Relaxed structures: CoAl(110) on LiAlO2(100) (γ-LiAlO2 structure)

The metal film is strained to fit the substrate, and the learned potential PET-MAD placed it. DFT then relaxed the substrate's upper half and the film's two nearest planes, with the rest of the film rigid.

The substrate's slab alone (24 Al, 24 Li and 48 O atoms), relaxed in r2SCAN+rVV10:
96
Lattice="5.1427 6.233 0 -10.2854 6.233 0 0 0 28.0888" pbc="T T F"
O -6.729 4.711 5.5
O -1.586 4.711 5.5
O 3.556 4.711 5.5
Li -3.371 4.626 5.553
Li 1.772 4.626 5.553
Li -3.371 10.859 5.553
O -1.681 1.395 5.662
O -6.823 7.629 5.662
O -1.681 7.629 5.662
Al -8.494 7.705 5.855
Al -3.351 7.705 5.855
Al 1.791 7.705 5.855
Li -0.928 3.12 5.992
O -9.425 6.294 5.994
O -4.283 6.294 5.994
O 0.86 6.294 5.994
Li -6.071 9.353 5.992
Li -0.928 9.353 5.992
Al -6.055 6.111 6.153
Al -0.912 6.111 6.153
Al 4.231 6.111 6.153
O -4.086 2.955 6.252
O 1.057 2.955 6.252
O -4.086 9.188 6.252
Al -4.287 3.137 8.02
Al 0.855 3.137 8.02
O -6.168 6.112 7.959
O -1.026 6.112 7.959
O 4.117 6.112 7.959
Al -4.287 9.37 8.02
Li -9.396 6.19 8.099
Li -4.253 6.19 8.099
Li 0.889 6.19 8.099
O -0.87 3.225 8.186
O -6.012 9.458 8.186
O -0.869 9.458 8.186
O -3.424 4.545 8.563
O 1.718 4.545 8.563
O -3.424 10.778 8.563
Li -1.613 1.558 8.671
Al -6.813 4.675 8.729
Al -1.671 4.675 8.729
Al 3.472 4.675 8.729
Li -6.755 7.791 8.671
Li -1.612 7.791 8.671
O -8.781 7.921 8.777
O -3.639 7.921 8.777
O 1.504 7.921 8.777
O -6.662 4.834 10.494
O -1.52 4.834 10.494
O 3.623 4.834 10.494
Al -8.601 7.85 10.539
Al -3.458 7.85 10.539
Al 1.685 7.85 10.539
Li -3.498 4.664 10.612
Li 1.645 4.664 10.612
Li -3.498 10.897 10.612
O -1.718 1.443 10.676
O -6.861 7.676 10.676
O -1.718 7.676 10.676
O -9.398 6.386 11.213
O -4.256 6.386 11.213
O 0.887 6.386 11.213
O -4.092 3.038 11.291
O 1.051 3.038 11.291
Al -6.081 6.257 11.303
Al -0.938 6.257 11.303
Al 4.205 6.257 11.303
O -4.092 9.271 11.291
Li -0.993 3.142 11.355
Li -6.136 9.375 11.355
Li -0.993 9.375 11.355
Al -4.263 3.119 13.095
Al 0.88 3.119 13.095
O -6.007 6.217 13.07
O -0.865 6.217 13.07
O 4.278 6.217 13.07
Al -9.37 6.259 13.132
Al -4.228 6.259 13.132
Al 0.915 6.259 13.132
Al -4.263 9.352 13.095
O -0.831 3.128 13.274
O -5.974 9.361 13.274
O -0.831 9.361 13.274
O -3.554 4.706 13.525
O 1.588 4.705 13.525
O -3.554 10.938 13.525
O -8.703 7.788 13.625
O -3.56 7.788 13.625
O 1.583 7.788 13.625
Li -1.688 1.608 13.717
Li -6.84 4.633 13.723
Li -1.697 4.633 13.723
Li 3.445 4.633 13.723
Li -6.831 7.841 13.717
Li -1.688 7.841 13.717

The strained film alone (36 Al and 36 Co atoms), relaxed in r2SCAN+rVV10:
72
Lattice="5.1427 6.233 0 -10.2854 6.233 0 0 0 28.0888" pbc="T T F"
Al -1.066 2.765 15.776
Al -5.638 3.457 15.776
Al 0.648 4.843 15.776
Al -3.923 5.535 15.776
Al -8.495 6.228 15.776
Al 2.362 6.92 15.776
Al -2.209 7.613 15.776
Al -6.78 8.305 15.776
Al -5.066 10.383 15.776
Co -0.495 0.341 16.002
Co 1.219 2.418 16.002
Co -3.352 3.111 16.002
Co 2.933 4.496 16.002
Co -1.638 5.189 16.002
Co -6.209 5.881 16.002
Co 0.076 7.266 16.002
Co -4.495 7.959 16.002
Co -2.781 10.037 16.002
Al 0.362 1.379 17.929
Co -1.924 1.726 17.938
Al 2.076 3.457 17.929
Co -0.21 3.803 17.938
Al -2.495 4.15 17.929
Co -4.781 4.496 17.938
Al -7.067 4.842 17.929
Al 3.79 5.535 17.929
Co 1.505 5.881 17.938
Al -0.781 6.227 17.929
Co -3.067 6.574 17.938
Al -5.352 6.92 17.929
Co -7.638 7.266 17.938
Al 0.933 8.305 17.929
Co -1.352 8.651 17.938
Al -3.638 8.998 17.929
Co -5.924 9.344 17.938
Co -4.21 11.421 17.938
Co -0.496 0.34 19.948
Co 1.218 2.418 19.948
Al -1.067 2.764 19.948
Co -3.353 3.111 19.948
Al -5.638 3.457 19.948
Co 2.933 4.496 19.948
Al 0.647 4.842 19.948
Co -1.639 5.188 19.948
Al -3.924 5.535 19.948
Co -6.21 5.881 19.948
Al -8.496 6.227 19.948
Al 2.361 6.92 19.948
Co 0.076 7.266 19.948
Al -2.21 7.612 19.948
Co -4.496 7.958 19.948
Al -6.781 8.305 19.948
Co -2.781 10.036 19.948
Al -5.067 10.383 19.948
Al 0.361 1.379 21.941
Co -1.924 1.725 21.941
Al 2.075 3.457 21.941
Co -0.21 3.803 21.941
Al -2.496 4.15 21.941
Co -4.781 4.496 21.941
Al -7.067 4.842 21.941
Al 3.79 5.535 21.941
Co 1.504 5.881 21.941
Al -0.782 6.227 21.941
Co -3.067 6.573 21.941
Al -5.353 6.92 21.941
Co -7.638 7.266 21.941
Al 0.933 8.305 21.941
Co -1.353 8.651 21.941
Al -3.639 8.997 21.941
Co -5.924 9.344 21.941
Co -4.21 11.421 21.941
